Relaxed structures from a DFT study of the aqueous cleavage of the Si-O bond of Si(OH)2F-OSi(OH)3 (a cluster model of SiO2) by HF with acetic acid; 3 further explicit waters, its parts already together

They can include metastable forms and fragments. Learned potentials proposed many of the starting structures.

The reactants' complex (2 C, 2 F, 16 H, 11 O and 2 Si atoms, singlet), relaxed in B3LYP-D4 in a continuum of water:
33
pbc="F F F"
O -1.191 2.842 -2.416
Si -0.894 1.504 -1.53
O -0.275 0.271 -2.419
O -2.27 0.993 -0.841
O 0.207 1.976 -0.422
Si 1.574 1.745 0.405
O 1.36 1.258 1.922
O 2.576 0.725 -0.381
F 2.257 3.196 0.508
F 1.258 -1.28 2.479
C -3.416 -0.815 2.581
C -2.005 -1.044 2.132
O -1.638 -0.898 0.96
O -1.173 -1.393 3.084
O -0.054 -2.132 -0.958
O 2.358 0.64 -3.056
O 2.13 -1.858 0.275
H -1.837 2.797 -3.136
H 0.637 0.385 -2.782
H -2.197 0.267 -0.173
H 1.314 0.291 2.167
H 2.592 0.73 -1.377
H 1.783 -1.694 1.25
H -3.457 0.157 3.099
H -4.095 -0.795 1.721
H -3.72 -1.588 3.301
H -0.201 -1.406 2.769
H -0.116 -1.376 -1.585
H -0.647 -1.862 -0.222
H 2.825 -0.091 -3.492
H 2.598 1.438 -3.556
H 2.458 -0.963 -0.019
H 1.263 -2.019 -0.289

The products' complex (2 C, 2 F, 16 H, 11 O and 2 Si atoms, singlet), relaxed in B3LYP-D4 in a continuum of water:
33
pbc="F F F"
O 3.521 -0.94 -1.013
Si 2.124 -0.425 -0.346
O 1.844 -1.501 0.838
O 2.181 1.121 0.202
O 0.928 -0.405 -1.475
Si -1.148 -3.321 -0.908
O -1.995 -2.297 -0.004
O -0.272 -2.684 -2.093
F -0.247 -4.169 0.109
F -2.093 -4.417 -1.593
C -2.283 3.005 0.283
C -1.044 2.245 -0.077
O 0.036 2.618 0.568
O -1.042 1.318 -0.896
O -0.52 -1.015 2.023
O -3.239 -0.305 -1.086
O 3.845 1.793 2.146
H 3.897 -0.446 -1.757
H 1.001 -1.359 1.349
H 2.818 1.358 0.938
H -2.515 -1.543 -0.447
H 0.2 -1.82 -1.924
H 0.202 0.258 -1.319
H -3.015 2.947 -0.531
H -2.717 2.532 1.18
H -2.046 4.048 0.529
H 0.837 2.04 0.362
H -1.13 -1.424 1.371
H -0.691 -0.062 1.963
H -2.519 0.367 -1.133
H -3.504 -0.468 -2.004
H 3.813 1.17 2.89
H 4.772 1.783 1.857

An intermediate (2 C, 2 F, 16 H, 11 O and 2 Si atoms, singlet), relaxed in B3LYP-D4 in a continuum of water:
33
pbc="F F F"
O 2.42 0.169 -1.254
Si 1.08 -0.146 -2.182
O 1.381 0.149 -3.763
O 0.692 -1.719 -2.162
O -0.012 0.861 -1.566
Si -1.549 1.145 -1.024
O -1.79 1.124 0.639
O -2.775 1.409 -2.116
F -1.945 -0.536 -1.049
F -1.213 2.862 -0.954
C -0.616 -3.825 2.243
C -0.646 -2.964 1.017
O -1.766 -2.277 0.88
O 0.287 -2.888 0.22
O 2.096 1.408 1.02
O 1.071 3.621 0.263
O 0.255 0.05 2.128
H 3.237 -0.329 -1.409
H 1.622 1.049 -4.027
H 0.461 -2.128 -1.289
H -1.759 2.005 1.043
H -2.88 2.337 -2.369
H -1.74 -1.653 0.104
H -1.558 -4.384 2.338
H 0.239 -4.51 2.212
H -0.53 -3.169 3.125
H 0.101 0.273 3.059
H 1.682 2.315 0.751
H 2.286 0.915 0.16
H 0.839 4.218 0.991
H 0.222 3.411 -0.19
H 1.364 0.865 1.515
H -0.556 0.346 1.645

An intermediate (2 C, 2 F, 16 H, 11 O and 2 Si atoms, singlet), relaxed in B3LYP-D4 in a continuum of water:
33
pbc="F F F"
O 2.251 -1.41 0.249
Si 0.92 -1.198 1.142
O 0.766 -2.367 2.258
O 0.879 0.246 1.895
O -0.453 -1.19 0.159
Si -1.124 -2.539 -1.002
O -0.56 -1.609 -2.253
O -0.163 -3.56 -0.127
F -2.595 -2.149 -0.429
F -1.744 -3.741 -1.993
C -2.941 2.956 0.815
C -1.924 1.864 0.908
O -1.189 1.892 1.997
O -1.772 1.013 0.023
O 0.249 1.026 -2.212
O 2.74 0.759 -1.256
O 2.671 1.998 1.184
H 2.514 -0.679 -0.374
H 0.465 -3.218 1.893
H 1.601 0.925 1.682
H -0.757 -1.953 -3.138
H -0.155 -4.484 -0.418
H -0.961 -0.304 0.12
H -3.653 2.75 0.007
H -3.462 3.07 1.776
H -2.414 3.902 0.609
H -0.454 1.205 1.98
H -0.039 0.084 -2.263
H -0.311 1.395 -1.508
H 1.851 0.917 -1.681
H 3.401 0.81 -1.962
H 3.516 1.918 1.653
H 2.846 1.671 0.268
